Relaxed structures from a DFT study of W on In's site next to interstitial O in In2O3 (Ia-3); on the In site with 6 O at 2.13 to 2.23 Å

They can include metastable forms, forms that only their symmetry keeps from distorting, and reference structures, such as a clean host or a free molecule. Many lattices were held, and may come from another functional. Learned potentials proposed many of the starting structures, and made any amorphous part.

A supercell with the defect (63 In, 97 O and 1 W atoms, charge +3), relaxed in r2SCAN:
161
Lattice="0 -10.157 -10.157 0 -10.157 10.157 -10.157 0 10.157" pbc="T T T"
In -2.203 -10.14 -7.641
In -0.005 -7.618 -7.274
O -0.968 -11.582 -6.391
O -1.426 -8.83 -6.036
In -2.584 -12.333 -5.148
O -1.321 -13.817 -4.125
O -3.618 -8.836 -4.097
O -0.969 -6.515 -3.755
O -4.039 -11.575 -3.737
O -1.248 -11.347 -3.578
W -0.074 -12.809 -3
In -2.258 -15.325 -2.528
In -2.896 -10.155 -2.51
In -2.197 -5.078 -2.545
In -5.078 -12.69 -2.207
In -0.014 -7.62 -2.211
O -0.949 -13.612 -1.556
O -3.66 -14.243 -1.413
O -6.416 -11.128 -1.434
O -1.335 -9.221 -1.44
O -4.118 -8.734 -1.336
O -0.965 -3.657 -1.332
O -1.39 -16.509 -0.967
O -3.669 -11.492 -0.969
O -1.427 -6.436 -0.982
In -2.591 -12.984 0.049
In -7.618 -12.359 -0.006
In -5.099 -10.154 0.005
In -2.566 -7.954 -0.012
In -5.034 -5.109 0.003
In -0.004 -5.088 -0.005
In -2.542 -2.873 -0.005
In -0.025 -10.049 0.113
O -3.637 -16.563 0.954
O -1.41 -11.478 0.976
O -6.509 -8.827 0.975
O -3.643 -6.428 0.979
O -1.432 -1.331 0.974
O -0.969 -18.876 1.337
O -1.338 -14.247 1.317
O -6.053 -11.593 1.347
O -4.11 -13.813 1.351
O -8.826 -11.129 1.428
O -3.747 -9.198 1.424
O -1.021 -8.688 1.364
O -6.405 -6.054 1.43
O -1.332 -4.107 1.433
O -4.104 -3.653 1.35
In -5.079 -7.626 2.203
In 0 -2.539 2.182
In -2.877 -15.234 2.53
In -7.277 -10.158 2.526
In -2.882 -5.082 2.524
In -2.227 -10.154 2.566
In -5.084 -12.697 2.885
In -5.062 -2.552 2.907
O -1.334 -16.191 3.629
O -6.421 -14.27 3.648
O -1.354 -6.072 3.637
O -3.74 -0.952 3.64
O -4.105 -16.662 3.734
O -0.976 -11.587 3.727
O -3.753 -11.142 3.663
O -8.81 -9.196 3.658
O -6.046 -8.74 3.739
O -4.113 -6.499 3.735
O -6.41 -4.101 3.66
O -9.19 -13.821 3.761
O -3.666 -13.903 4.114
O -6.541 -11.479 4.129
O -1.42 -8.821 4.116
O -8.742 -6.43 4.119
O -3.622 -3.761 4.133
In -7.606 -13.041 5.021
In -10.146 -10.148 5.035
In -0.005 -5.155 4.99
In -5.075 -20.299 5.077
In -2.543 -17.425 5.072
In -5.09 -15.247 5.074
In 0 -15.226 5.081
In -2.543 -12.368 5.088
In -5.072 -10.159 5.072
In -0.005 -10.169 5.081
In -7.606 -7.956 5.059
In -2.564 -7.301 5.055
In -5.097 -5.09 5.07
In -7.62 -2.871 5.088
O -6.539 -16.555 6.06
O -1.422 -13.9 6.052
O -8.872 -11.651 6.121
O -3.663 -8.822 6.05
O -6.51 -6.427 6.05
O -6.169 -13.807 6.433
O -4.138 -11.597 6.42
O -9.199 -8.804 6.417
O -0.984 -6.452 6.416
O -6.028 -3.65 6.417
O -6.407 -19.341 6.502
O -3.756 -16.206 6.5
O -1.354 -11.13 6.506
O -6.42 -9.194 6.489
O -3.752 -6.057 6.484
O -8.808 -4.104 6.507
O -9.032 -14.211 6.558
In -5.077 -17.776 7.276
In 0 -12.695 7.285
In -5.087 -7.621 7.274
In -2.881 -10.157 7.62
In -7.923 -10.094 7.619
In -7.277 -5.076 7.619
In -7.253 -15.24 7.655
In -10.14 -17.766 7.943
In -5.09 -12.696 7.959
O -9.661 -11.401 8.54
O -8.804 -12.596 8.565
O -8.82 -16.151 8.716
O -3.73 -14.259 8.72
O -1.343 -9.143 8.726
O -8.815 -6.077 8.724
O -6.045 -16.675 8.823
O -6.514 -11.133 8.785
O -4.107 -8.72 8.809
O -6.04 -6.498 8.812
O -9.188 -1.41 8.821
O -8.732 -18.946 9.171
O -6.433 -13.926 9.213
O -3.689 -11.488 9.186
O -8.748 -8.851 9.195
O -6.471 -3.737 9.185
In -5.078 -10.126 10.149
In -10.154 -20.301 10.152
In -7.596 -17.443 10.163
In -10.107 -15.269 10.205
In -2.533 -7.945 10.155
In -7.612 -7.275 10.151
In -5.073 -5.081 10.156
In -7.44 -12.458 10.322
O -6.511 -8.816 11.122
O -8.727 -3.745 11.128
O -8.712 -13.929 11.168
O -9.162 -16.691 11.502
O -5.979 -11.549 11.546
O -8.779 -11.155 11.465
O -9.185 -6.517 11.49
O -3.739 -9.168 11.574
O -6.405 -6.051 11.575
In -10.148 -12.697 12.355
In -5.074 -7.613 12.352
In -7.938 -15.267 12.731
In -7.265 -10.147 12.696
In -7.945 -5.086 12.665
In -10.147 -7.63 13.035
O -8.825 -9.212 13.783
O -9.183 -13.81 13.894
O -6.046 -8.724 13.896
O -8.71 -6.43 14.249
O -6.494 -11.494 14.274
In -7.609 -7.973 15.232
O -8.737 -11.489 16.21
O -9.19 -8.715 16.555
In -7.959 -10.152 17.771
